Relaxed structures from a DFT study of these cases:
- pentakis(dimethylamido)tantalum adsorbed on methylated amorphous SiO2 (a model of SiOCH), with 2.8 Si-CH3 and 1.4 OH per nm²
- the reaction O-H* + Ta(NMe2)5 → O-Ta(NMe2)4* + HNMe2 (Ta(NMe2)5 = pentakis(dimethylamido)tantalum) on methylated amorphous SiO2 (a model of SiOCH), with 2.8 Si-CH3 and 1.4 OH per nm²

They can include metastable forms and reference structures, such as a clean host or a free molecule. Learned potentials proposed many of the starting structures, and made any amorphous part.

A slab (C14H50N5O56Si29Ta), relaxed in r2SCAN+rVV10 with the first 34 atoms held:
155
Lattice="12.0481 0 0 -0.1842 12.0409 0 0 0 32.5" pbc="T T F"
H 6.495 8.504 6
H 1.397 2.37 6.221
H 5.891 4.253 6.189
H 11.44 11.547 6.236
O 0.269 11.59 6.618
O 0.771 2.226 6.933
O 8.161 3.645 7.092
H 10.634 4.226 7.212
Si 6.606 3.958 7.436
Si 6.571 8.685 7.449
Si 0.771 0.764 7.654
O 7.192 10.182 7.744
H 2.94 4.14 7.884
Si 9.444 3.98 8.027
O 5.941 2.668 8.148
O 7.549 7.546 8.092
O 5.076 8.57 8.086
O 2.237 0.405 8.21
O 6.488 5.182 8.481
O 9.145 0.083 8.704
O 11.695 0.874 8.784
O 9.067 5.368 8.81
O 3.884 10.753 8.875
O 9.703 2.679 8.951
Si 7.654 6.183 8.968
Si 7.948 10.878 9
Si 3.326 0.06 9.346
Si 10.2 1.178 9.301
Si 4.285 9.267 9.312
O 8.806 9.659 9.647
O 2.968 8.441 9.835
O 6.863 11.426 10.101
O 5.329 9.28 10.562
O 2.308 11.819 10.685
Si 3.015 4.297 9.329
O 3.011 5.893 9.462
O 4.472 1.164 9.661
Si 5.365 2.515 9.669
O 4.383 3.747 9.989
O 1.803 3.595 10.147
O 7.307 6.463 10.517
Si 2.849 7.021 10.575
O 6.529 2.628 10.812
O 10.323 1.09 10.903
Si 9.201 9.484 11.215
O 1.404 6.788 11.279
O 11.725 3.266 11.528
O 10.675 10.035 11.496
O 4.135 7.027 11.578
Si 1.296 3.312 11.661
O 9.017 7.97 11.72
Si 7.093 11.471 11.714
Si 10.459 2.345 11.917
O 9.031 3.166 11.854
Si 4.967 8.397 11.915
Si 7.576 2.415 12.035
Si 7.674 7.092 11.952
Si 2.004 0.293 12.133
O 7.934 0.85 12.057
O 8.171 10.351 12.098
O 1.964 1.927 12.212
O 0.314 11.833 12.337
O 6.406 7.963 12.518
O 1.687 4.572 12.637
Si 1.156 6.117 12.742
O 5.863 11.272 12.743
Si 11.424 10.619 12.803
O 3.97 9.243 12.861
O 8.003 5.967 13.04
O 11.697 6.12 13.347
O 0.256 9.363 13.317
O 2.735 11.61 13.261
O 10.741 1.845 13.408
O 7.072 2.755 13.54
O 1.93 7.171 13.725
H 9.219 3.881 13.76
O 10.401 11.264 13.9
Si 3.352 10.273 13.953
Si 1.133 8.469 14.346
Si 5.965 11.248 14.407
Si 10.332 0.737 14.512
O 9.158 4.277 14.639
Si 8.501 5.773 14.579
H 7.074 9.121 14.704
H 8.281 10.401 14.725
O 8.764 0.998 14.828
O 6.212 0.727 14.938
Si 7.376 1.859 14.909
Si 11.306 6.456 14.93
O 2.268 9.486 14.885
O 4.536 10.697 14.941
O 9.718 6.802 14.959
C 7.278 10.135 15.049
H 6.225 5.492 15.438
O 0.077 7.82 15.388
H 1.878 1.514 15.604
H 11.454 4.127 15.736
C 7.105 6.062 15.738
H 6.838 7.121 15.724
O 11.256 1.022 15.781
C 11.835 5.098 16.05
H 3.384 0.732 16.13
H 0.879 5.054 16.083
H 7.242 10.14 16.142
H 1.68 11.867 16.132
C 2.306 0.806 16.326
H 10.596 10.216 16.333
C 7.239 2.764 16.5
H 6.342 3.382 16.537
H 11.368 0.43 16.573
H 8.109 3.378 16.712
H 7.36 5.798 16.765
H 0.229 9.993 16.847
H 11.487 5.292 17.067
H 2.449 3.257 17.245
C 11.266 10.175 17.202
H 7.145 2.006 17.283
H 3.816 10.199 17.379
H 9.169 11.742 17.529
N 2.026 1.241 17.685
H 11.605 2.405 17.83
H 10.958 9.315 17.811
H 3.815 2.345 17.896
C 2.723 2.474 17.968
N 11.211 11.425 17.96
H 3.843 11.843 18.04
H 1.989 8.671 18.081
C 3.582 10.81 18.26
C 9.842 11.698 18.397
N 2.183 10.697 18.619
C 11.703 2.799 18.842
H 0.265 3.712 18.787
H 9.973 0.611 18.919
Ta 0.968 0.088 18.96
H 2.49 2.833 18.971
C 1.886 9.316 18.965
H 4.226 10.458 19.081
H 9.47 10.909 19.064
H 10.704 3.098 19.193
H 0.868 9.214 19.344
N 0.239 1.82 19.746
H 2.572 8.931 19.733
N 0.721 11.426 20.863
H 0.999 3.347 20.984
C 0.418 2.415 21.052
H 2.736 10.897 21.094
H 10.73 11.911 21.075
H 11.502 2.68 21.511
C 11.548 11.47 21.646
H 0.944 1.735 21.719
C 1.82 10.962 21.679
H 11.249 10.456 21.948
H 1.609 9.971 22.108
H 2.005 11.64 22.528
H 11.849 0.016 22.569

A slab (C14H50N5O56Si29Ta), relaxed in r2SCAN+rVV10 with the first 34 atoms held:
155
Lattice="12.0481 0 0 -0.1842 12.0409 0 0 0 32.5" pbc="T T F"
H 6.495 8.504 6
H 1.397 2.37 6.221
H 5.891 4.253 6.189
H 11.44 11.547 6.236
O 0.269 11.59 6.618
O 0.771 2.226 6.933
O 8.161 3.645 7.092
H 10.634 4.226 7.212
Si 6.606 3.958 7.436
Si 6.571 8.685 7.449
Si 0.771 0.764 7.654
O 7.192 10.182 7.744
H 2.94 4.14 7.884
Si 9.444 3.98 8.027
O 5.941 2.668 8.148
O 7.549 7.546 8.092
O 5.076 8.57 8.086
O 2.237 0.405 8.21
O 6.488 5.182 8.481
O 9.145 0.083 8.704
O 11.695 0.874 8.784
O 9.067 5.368 8.81
O 3.884 10.753 8.875
O 9.703 2.679 8.951
Si 7.654 6.183 8.968
Si 7.948 10.878 9
Si 3.326 0.06 9.346
Si 10.2 1.178 9.301
Si 4.285 9.267 9.312
O 8.806 9.659 9.647
O 2.968 8.441 9.835
O 6.863 11.426 10.101
O 5.329 9.28 10.562
O 2.308 11.819 10.685
Si 3.018 4.296 9.328
O 3.028 5.892 9.456
O 4.474 1.162 9.662
Si 5.367 2.513 9.67
O 4.383 3.742 9.992
O 1.801 3.602 10.146
O 7.308 6.462 10.517
Si 2.854 7.019 10.569
O 6.535 2.629 10.81
O 10.322 1.088 10.904
Si 9.196 9.484 11.216
O 1.404 6.781 11.259
O 11.725 3.257 11.534
O 10.669 10.039 11.493
O 4.133 7.03 11.58
Si 1.296 3.312 11.66
O 9.018 7.969 11.721
Si 7.087 11.469 11.715
Si 10.465 2.333 11.93
O 9.037 3.157 11.873
Si 4.969 8.397 11.915
Si 7.576 2.412 12.038
Si 7.675 7.089 11.952
Si 2.001 0.294 12.131
O 7.933 0.847 12.056
O 8.162 10.345 12.099
O 1.968 1.929 12.209
O 0.31 11.838 12.332
O 6.407 7.958 12.517
O 1.682 4.574 12.635
Si 1.15 6.119 12.722
O 5.856 11.281 12.747
Si 11.424 10.62 12.797
O 3.981 9.247 12.867
O 8.003 5.962 13.037
O 11.684 6.136 13.311
O 0.261 9.365 13.299
O 2.729 11.61 13.259
O 10.758 1.832 13.421
O 7.064 2.752 13.54
O 1.926 7.17 13.707
H 9.216 3.874 13.751
O 10.403 11.256 13.9
Si 3.351 10.276 13.953
Si 1.132 8.468 14.33
Si 5.953 11.252 14.412
Si 10.329 0.723 14.522
O 9.164 4.269 14.631
Si 8.502 5.763 14.576
H 7.045 9.115 14.666
H 8.263 10.383 14.741
O 8.758 0.991 14.808
O 6.21 0.729 14.947
Si 7.375 1.856 14.907
Si 11.307 6.459 14.899
O 2.267 9.479 14.874
O 9.719 6.792 14.957
C 7.253 10.118 15.043
O 4.52 10.714 14.952
H 6.228 5.481 15.437
O 0.074 7.818 15.366
H 11.489 4.123 15.674
C 7.107 6.052 15.736
H 6.841 7.111 15.72
O 11.223 0.989 15.819
H 0.926 5.053 15.957
C 11.881 5.092 15.983
H 1.638 11.893 15.987
H 7.202 10.092 16.134
H 10.956 10.095 16.209
C 7.261 2.758 16.503
H 11.282 0.391 16.614
H 6.364 3.374 16.558
H 3.142 0.82 16.652
H 1.46 1.4 16.747
H 8.134 3.374 16.702
C 2.097 0.52 16.816
H 7.365 5.79 16.762
H 11.587 5.277 17.019
H 0.486 10.134 17.021
H 9.158 11.451 17.008
C 11.459 10.115 17.184
H 7.184 1.995 17.282
H 2.653 10.112 17.407
H 10.814 3.059 17.698
H 11.204 9.167 17.679
H 1.264 3.637 18.017
C 9.568 11.261 18.01
N 11.029 11.267 17.972
N 1.776 11.906 18.109
C 2.751 10.838 18.225
H 3.775 11.235 18.164
H 9.17 10.289 18.329
C 10.886 2.73 18.739
H 9.188 12.023 18.687
H 10.102 1.993 18.914
N 0.145 2.163 19.025
C 1.203 3.153 18.999
H 2.167 2.692 19.21
H 2.635 10.312 19.173
Ta 0.388 0.239 19.333
H 10.689 3.591 19.394
H 1.025 3.937 19.749
H 3.29 0.962 19.926
H 10.266 9.926 20.209
N 10.762 11.909 20.68
C 3.068 0.427 20.848
C 10.034 10.692 20.949
H 8.946 10.856 20.945
H 3.615 11.652 20.948
N 1.518 11.97 20.853
H 11.301 1.741 21.576
H 3.229 1.108 21.695
C 10.753 0.817 21.764
H 9.687 1.066 21.872
H 10.283 10.284 21.942
C 1.33 11.168 22.047
H 2.035 10.323 22.068
H 0.323 10.766 22.098
H 11.09 0.415 22.731
H 1.518 11.757 22.957

A slab (C14H50N5O56Si29Ta), relaxed in r2SCAN+rVV10 with the first 34 atoms held:
155
Lattice="12.0481 0 0 -0.1842 12.0409 0 0 0 32.5" pbc="T T F"
H 6.495 8.504 6
H 1.397 2.37 6.221
H 5.891 4.253 6.189
H 11.44 11.547 6.236
O 0.269 11.59 6.618
O 0.771 2.226 6.933
O 8.161 3.645 7.092
H 10.634 4.226 7.212
Si 6.606 3.958 7.436
Si 6.571 8.685 7.449
Si 0.771 0.764 7.654
O 7.192 10.182 7.744
H 2.94 4.14 7.884
Si 9.444 3.98 8.027
O 5.941 2.668 8.148
O 7.549 7.546 8.092
O 5.076 8.57 8.086
O 2.237 0.405 8.21
O 6.488 5.182 8.481
O 9.145 0.083 8.704
O 11.695 0.874 8.784
O 9.067 5.368 8.81
O 3.884 10.753 8.875
O 9.703 2.679 8.951
Si 7.654 6.183 8.968
Si 7.948 10.878 9
Si 3.326 0.06 9.346
Si 10.2 1.178 9.301
Si 4.285 9.267 9.312
O 8.806 9.659 9.647
O 2.968 8.441 9.835
O 6.863 11.426 10.101
O 5.329 9.28 10.562
O 2.308 11.819 10.685
Si 3.01 4.294 9.33
O 3 5.888 9.474
O 4.474 1.163 9.663
Si 5.366 2.515 9.67
O 4.379 3.743 9.991
O 1.794 3.583 10.138
O 7.303 6.468 10.514
Si 2.846 7.024 10.581
O 6.539 2.631 10.806
O 10.324 1.085 10.905
Si 9.203 9.482 11.212
O 1.403 6.804 11.292
O 10.683 10.026 11.479
O 11.728 3.252 11.556
O 4.135 7.03 11.58
Si 1.3 3.31 11.659
O 9.017 7.97 11.719
Si 7.092 11.467 11.714
Si 10.468 2.323 11.94
O 9.041 3.148 11.885
Si 7.672 7.093 11.95
Si 4.967 8.399 11.917
Si 7.572 2.415 12.042
Si 2.01 0.291 12.134
O 7.925 0.849 12.066
O 8.183 10.358 12.096
O 1.97 1.924 12.208
O 0.322 11.824 12.346
O 6.407 7.968 12.517
O 1.703 4.576 12.617
O 5.863 11.254 12.742
Si 1.169 6.119 12.752
Si 11.435 10.597 12.787
O 3.968 9.246 12.861
O 7.998 5.96 13.026
O 0.269 9.345 13.297
O 2.744 11.619 13.265
O 10.765 1.797 13.427
O 11.718 6.103 13.371
O 7.05 2.769 13.537
H 9.215 3.894 13.731
O 1.945 7.171 13.737
O 10.407 11.232 13.891
Si 3.357 10.276 13.956
Si 1.141 8.469 14.351
Si 5.967 11.246 14.408
Si 10.294 0.687 14.508
O 9.163 4.279 14.616
Si 8.512 5.779 14.563
H 7.075 9.122 14.696
H 8.285 10.395 14.741
O 8.756 1.032 14.831
O 6.208 0.731 14.919
H 2.811 1.937 14.93
Si 7.354 1.879 14.91
H 4.419 3.72 14.933
H 3.077 4.858 14.874
Si 11.306 6.471 14.944
O 9.72 6.822 14.923
O 2.26 9.504 14.881
O 4.538 10.699 14.948
H 1.46 3.073 14.981
C 7.278 10.134 15.052
O 0.079 7.836 15.393
H 6.278 5.442 15.476
C 2.172 2.52 15.609
C 3.724 4.299 15.564
C 7.134 6.064 15.733
H 6.82 7.109 15.682
H 11.297 4.181 15.835
O 11.103 0.841 15.903
H 11.92 0.35 16.008
H 0.802 4.983 16.142
H 4.296 5.016 16.148
C 11.767 5.126 16.104
H 7.232 10.128 16.144
H 1.608 1.828 16.232
N 2.947 3.433 16.431
H 4.052 1.035 16.522
C 7.197 2.774 16.502
H 6.255 3.321 16.565
H 8.024 3.451 16.698
H 7.42 5.854 16.764
H 2.714 11.795 16.947
H 2.751 6.703 16.955
H 11.445 5.395 17.114
H 7.18 2.01 17.284
C 3.616 0.485 17.353
H 5.094 6.523 17.619
H 4.233 11.93 17.818
H 0.246 2.254 17.968
H 1.54 5.993 18.038
C 2.556 6.384 17.992
N 2.995 1.375 18.306
N 3.517 5.392 18.447
Ta 2.999 3.413 18.468
H 11.233 3.503 18.628
C 4.821 6.008 18.552
H 2.605 7.285 18.618
H 5.586 5.26 18.763
C 0.034 2.847 18.857
H 5.332 1.458 19.123
H 1.668 11.881 19.197
N 1.194 3.621 19.258
H 4.847 6.769 19.347
C 2.573 0.622 19.475
H 11.765 2.164 19.659
H 6.482 2.616 19.813
C 5.474 2.185 19.92
N 4.457 3.218 19.874
H 3.421 0.12 19.963
H 2.101 1.273 20.214
H 0.055 5.139 20.177
C 0.901 4.471 20.396
H 1.762 5.089 20.648
H 5.459 1.654 20.883
H 3.966 4.968 20.937
C 4.666 4.135 20.978
H 5.684 4.552 20.983
H 0.63 3.877 21.281
H 4.53 3.616 21.938

A slab (C14H50N5O56Si29Ta), relaxed in r2SCAN+rVV10 with the first 34 atoms held:
155
Lattice="12.0481 0 0 -0.1842 12.0409 0 0 0 32.5" pbc="T T F"
H 6.495 8.504 6
H 1.397 2.37 6.221
H 5.891 4.253 6.189
H 11.44 11.547 6.236
O 0.269 11.59 6.618
O 0.771 2.226 6.933
O 8.161 3.645 7.092
H 10.634 4.226 7.212
Si 6.606 3.958 7.436
Si 6.571 8.685 7.449
Si 0.771 0.764 7.654
O 7.192 10.182 7.744
H 2.94 4.14 7.884
Si 9.444 3.98 8.027
O 5.941 2.668 8.148
O 7.549 7.546 8.092
O 5.076 8.57 8.086
O 2.237 0.405 8.21
O 6.488 5.182 8.481
O 9.145 0.083 8.704
O 11.695 0.874 8.784
O 9.067 5.368 8.81
O 3.884 10.753 8.875
O 9.703 2.679 8.951
Si 7.654 6.183 8.968
Si 7.948 10.878 9
Si 3.326 0.06 9.346
Si 10.2 1.178 9.301
Si 4.285 9.267 9.312
O 8.806 9.659 9.647
O 2.968 8.441 9.835
O 6.863 11.426 10.101
O 5.329 9.28 10.562
O 2.308 11.819 10.685
Si 3.007 4.295 9.329
O 3 5.891 9.459
O 4.473 1.166 9.664
Si 5.363 2.52 9.667
O 4.377 3.748 9.988
O 1.798 3.588 10.15
O 7.308 6.467 10.515
Si 2.846 7.02 10.573
O 6.539 2.657 10.793
O 10.321 1.087 10.906
Si 9.194 9.496 11.222
O 1.403 6.785 11.28
O 11.731 3.245 11.549
O 10.66 10.055 11.53
O 4.137 7.021 11.57
Si 1.301 3.302 11.667
O 9.017 7.979 11.723
Si 7.082 11.478 11.714
Si 10.467 2.323 11.943
O 9.043 3.156 11.889
Si 7.677 7.095 11.949
Si 4.971 8.389 11.91
O 7.914 0.865 12.027
Si 7.569 2.429 12.027
Si 2.009 0.287 12.134
O 8.161 10.361 12.104
O 1.981 1.922 12.221
O 0.315 11.841 12.337
O 6.408 7.961 12.517
O 1.688 4.565 12.64
Si 1.152 6.108 12.74
O 5.853 11.285 12.747
Si 11.431 10.631 12.828
O 3.979 9.231 12.861
O 8.002 5.963 13.028
O 11.691 6.114 13.345
O 0.275 9.371 13.313
O 2.736 11.586 13.252
O 10.768 1.818 13.435
O 7.024 2.775 13.516
H 9.217 3.888 13.729
O 1.927 7.156 13.726
Si 3.356 10.255 13.951
O 10.455 11.277 13.969
Si 1.137 8.46 14.339
Si 5.946 11.27 14.412
Si 10.274 0.742 14.548
O 9.168 4.277 14.614
Si 8.498 5.767 14.567
O 8.679 0.965 14.694
H 7.041 9.146 14.738
H 8.264 10.41 14.724
O 6.146 0.756 14.933
Si 7.332 1.865 14.874
Si 11.292 6.464 14.924
O 9.705 6.808 14.949
O 2.286 9.454 14.883
O 4.527 10.693 14.948
C 7.262 10.164 15.062
H 1.415 0.877 15.182
H 6.229 5.454 15.43
O 0.067 7.827 15.376
C 7.099 6.042 15.725
H 6.814 7.096 15.701
H 11.415 4.152 15.784
O 10.858 1.049 15.99
H 1.052 11.328 15.958
H 2.769 0.168 16.055
C 1.678 0.277 16.068
H 0.861 5.069 16.079
C 11.818 5.124 16.065
H 7.24 10.187 16.155
H 10.294 10.199 16.386
H 11.744 1.012 16.46
C 7.286 2.746 16.484
H 1.551 2.85 16.467
H 6.395 3.368 16.582
H 8.171 3.351 16.658
H 7.36 5.792 16.754
H 11.493 5.352 17.084
H 11.789 9.606 17.118
N 1.194 0.932 17.278
H 7.233 1.973 17.255
C 1.81 2.25 17.35
C 10.764 9.903 17.332
H 2.908 2.176 17.369
H 3.589 10.387 17.359
H 8.886 11.778 17.648
H 10.23 9.02 17.71
H 10.597 1.964 18.036
H 3.372 12.01 18.037
H 1.955 8.6 18.064
H 1.492 2.787 18.241
C 3.242 10.946 18.236
N 10.724 10.99 18.296
N 1.862 10.644 18.55
H 11.498 3.383 18.579
C 9.362 11.408 18.567
C 10.997 2.465 18.916
C 1.724 9.246 18.923
H 8.768 10.566 18.945
Ta 0.309 11.874 18.943
H 3.904 10.677 19.075
H 0.706 9.023 19.249
H 9.521 0.166 19.307
H 10.151 2.774 19.547
N 11.886 1.602 19.678
H 2.405 8.969 19.74
H 0.902 3.22 20.529
C 0.345 2.318 20.829
H 2.605 10.993 20.949
N 0.535 11.311 20.88
H 10.522 11.558 21.235
H 1.01 1.687 21.415
H 11.57 2.657 21.475
C 1.743 11.019 21.613
C 11.445 11.346 21.776
H 1.674 10.052 22.134
H 11.324 10.378 22.284
H 1.939 11.779 22.388
H 11.741 0.071 22.56

A slab (C14H50N5O56Si29Ta), relaxed in r2SCAN+rVV10 with the first 34 atoms held:
155
Lattice="12.0481 0 0 -0.1842 12.0409 0 0 0 32.5" pbc="T T F"
H 6.495 8.504 6
H 1.397 2.37 6.221
H 5.891 4.253 6.189
H 11.44 11.547 6.236
O 0.269 11.59 6.618
O 0.771 2.226 6.933
O 8.161 3.645 7.092
H 10.634 4.226 7.212
Si 6.606 3.958 7.436
Si 6.571 8.685 7.449
Si 0.771 0.764 7.654
O 7.192 10.182 7.744
H 2.94 4.14 7.884
Si 9.444 3.98 8.027
O 5.941 2.668 8.148
O 7.549 7.546 8.092
O 5.076 8.57 8.086
O 2.237 0.405 8.21
O 6.488 5.182 8.481
O 9.145 0.083 8.704
O 11.695 0.874 8.784
O 9.067 5.368 8.81
O 3.884 10.753 8.875
O 9.703 2.679 8.951
Si 7.654 6.183 8.968
Si 7.948 10.878 9
Si 3.326 0.06 9.346
Si 10.2 1.178 9.301
Si 4.285 9.267 9.312
O 8.806 9.659 9.647
O 2.968 8.441 9.835
O 6.863 11.426 10.101
O 5.329 9.28 10.562
O 2.308 11.819 10.685
Si 3.014 4.298 9.332
O 3.015 5.893 9.473
O 4.476 1.163 9.665
Si 5.37 2.515 9.673
O 4.381 3.743 9.991
O 1.798 3.6 10.152
O 7.299 6.471 10.513
Si 2.847 7.025 10.584
O 6.539 2.64 10.817
O 10.333 1.085 10.903
Si 9.206 9.476 11.209
O 1.406 6.788 11.292
O 10.694 10.009 11.447
O 11.734 3.255 11.568
O 4.13 7.039 11.591
Si 1.306 3.317 11.671
O 9.013 7.966 11.722
Si 7.099 11.467 11.716
Si 10.48 2.315 11.944
O 9.056 3.146 11.893
Si 7.662 7.097 11.95
Si 4.963 8.409 11.921
O 7.942 0.849 12.038
Si 7.585 2.412 12.042
Si 2.013 0.299 12.13
O 8.192 10.359 12.096
O 1.977 1.932 12.215
O 0.324 11.828 12.32
O 6.405 7.98 12.518
O 1.704 4.576 12.645
Si 11.463 10.577 12.745
Si 1.167 6.12 12.76
O 5.881 11.276 12.76
O 3.975 9.264 12.869
O 7.963 5.96 13.03
O 0.323 9.333 13.223
O 2.74 11.633 13.267
O 10.785 1.766 13.422
O 11.714 6.113 13.377
O 7.086 2.737 13.553
H 9.224 3.923 13.694
O 1.947 7.173 13.738
O 10.442 11.18 13.865
Si 3.355 10.294 13.961
Si 1.148 8.481 14.329
Si 5.969 11.249 14.429
Si 10.319 0.628 14.48
O 9.197 4.303 14.583
Si 8.503 5.783 14.558
H 6.997 9.091 14.749
H 8.26 10.314 14.716
O 8.767 0.913 14.764
Si 7.418 1.83 14.909
H 3.762 3.865 14.876
Si 11.278 6.514 14.935
O 9.69 6.857 14.897
O 2.256 9.519 14.879
O 6.231 0.727 14.966
H 1.527 3.048 14.956
O 4.526 10.727 14.957
C 7.254 10.103 15.067
O 0.052 7.886 15.357
H 6.261 5.437 15.479
H 2.142 1.565 15.688
H 4.397 2.448 15.722
H 11.31 4.236 15.848
H 2.869 5.76 15.777
C 7.135 6.026 15.759
H 6.843 7.078 15.767
O 11.082 0.791 15.896
C 1.759 2.575 15.922
C 3.952 3.441 15.875
H 12.009 0.55 15.955
C 11.717 5.202 16.14
H 4.293 6.758 16.121
H 0.755 5.113 16.234
H 7.246 10.131 16.159
H 4.677 4.078 16.379
H 0.831 2.491 16.48
C 7.469 2.717 16.51
C 3.316 6.43 16.507
H 6.686 3.461 16.612
H 2.694 7.337 16.571
H 8.436 3.189 16.672
N 2.737 3.339 16.665
H 7.431 5.757 16.774
H 11.326 5.461 17.126
H 7.312 1.963 17.286
N 3.432 5.79 17.795
H 1.117 0.718 18.043
H 11.296 2.179 18.199
H 1.189 6.935 18.199
H 5.052 6.979 18.435
Ta 2.538 4.115 18.546
H 5.553 4.296 18.559
H 2.694 1.208 18.685
C 4.031 6.715 18.746
H 3.461 7.652 18.814
C 1.618 1.269 18.854
N 1.175 2.651 18.925
C 11.78 2.702 19.037
H 11.437 3.735 19.04
H 11.748 6.665 19.116
C 0.801 6.649 19.175
H 5.943 2.75 19.336
C 5.415 3.704 19.463
N 1.288 5.348 19.578
N 4.005 3.49 19.728
H 4.079 6.276 19.743
H 1.384 0.736 19.786
H 1.083 7.425 19.902
H 11.433 2.214 19.96
H 5.895 4.238 20.297
H 4.346 1.799 20.943
C 0.751 5.014 20.884
H 11.699 5.054 20.902
C 3.815 2.761 20.969
H 2.76 2.56 21.144
H 1.051 4.013 21.19
H 1.108 5.727 21.641
H 4.207 3.33 21.823

A slab (C4H20O56Si29), relaxed in r2SCAN+rVV10 with the first 34 atoms held:
109
Lattice="12.0481 0 0 -0.1842 12.0409 0 0 0 32.5" pbc="T T F"
H 6.495 8.504 6
H 1.397 2.37 6.221
H 5.891 4.253 6.189
H 11.44 11.547 6.236
O 0.269 11.59 6.618
O 0.771 2.226 6.933
O 8.161 3.645 7.092
H 10.634 4.226 7.212
Si 6.606 3.958 7.436
Si 6.571 8.685 7.449
Si 0.771 0.764 7.654
O 7.192 10.182 7.744
H 2.94 4.14 7.884
Si 9.444 3.98 8.027
O 5.941 2.668 8.148
O 7.549 7.546 8.092
O 5.076 8.57 8.086
O 2.237 0.405 8.21
O 6.488 5.182 8.481
O 9.145 0.083 8.704
O 11.695 0.874 8.784
O 9.067 5.368 8.81
O 3.884 10.753 8.875
O 9.703 2.679 8.951
Si 7.654 6.183 8.968
Si 7.948 10.878 9
Si 3.326 0.06 9.346
Si 10.2 1.178 9.301
Si 4.285 9.267 9.312
O 8.806 9.659 9.647
O 2.968 8.441 9.835
O 6.863 11.426 10.101
O 5.329 9.28 10.562
O 2.308 11.819 10.685
Si 3.016 4.298 9.331
O 3.012 5.893 9.469
O 4.473 1.164 9.661
Si 5.366 2.514 9.669
O 4.384 3.745 9.99
O 1.802 3.598 10.151
O 7.306 6.463 10.516
Si 2.85 7.024 10.58
O 6.537 2.624 10.809
O 10.323 1.087 10.904
Si 9.204 9.48 11.212
O 1.408 6.792 11.289
O 11.726 3.262 11.541
O 10.684 10.024 11.477
O 4.137 7.032 11.582
Si 1.298 3.314 11.666
O 9.019 7.967 11.719
Si 7.093 11.465 11.715
Si 10.466 2.334 11.926
O 9.039 3.155 11.872
Si 4.968 8.402 11.919
Si 7.577 2.411 12.037
Si 7.674 7.091 11.951
Si 2.005 0.292 12.134
O 7.933 0.845 12.069
O 8.179 10.352 12.095
O 1.963 1.927 12.214
O 0.315 11.827 12.334
O 6.409 7.964 12.517
O 1.684 4.574 12.643
O 5.864 11.261 12.742
Si 1.157 6.122 12.751
Si 11.434 10.601 12.785
O 3.976 9.248 12.869
O 8.005 5.961 13.032
O 0.267 9.349 13.295
O 2.738 11.615 13.26
O 10.761 1.819 13.416
O 11.695 6.126 13.353
O 7.07 2.761 13.538
H 9.202 3.884 13.742
O 1.928 7.169 13.743
O 10.393 11.236 13.874
Si 3.353 10.279 13.96
Si 1.134 8.477 14.353
Si 5.965 11.242 14.408
Si 10.321 0.689 14.491
O 9.163 4.273 14.626
Si 8.498 5.769 14.574
H 7.076 9.116 14.692
H 8.281 10.395 14.735
O 8.785 1.034 14.849
O 6.23 0.725 14.923
Si 7.374 1.868 14.908
Si 11.3 6.479 14.932
O 2.264 9.496 14.882
O 4.532 10.711 14.949
O 9.709 6.801 14.959
C 7.275 10.128 15.048
H 6.222 5.469 15.418
O 0.063 7.843 15.388
H 11.441 4.157 15.682
C 7.092 6.054 15.72
H 6.814 7.109 15.688
O 11.266 0.758 15.804
C 11.828 5.109 16.044
H 0.871 5.06 16.085
H 7.233 10.123 16.14
H 11.258 1.569 16.314
C 7.218 2.773 16.495
H 6.299 3.358 16.535
H 8.063 3.424 16.701
H 7.339 5.808 16.753
H 11.466 5.273 17.061
H 7.157 2.016 17.281
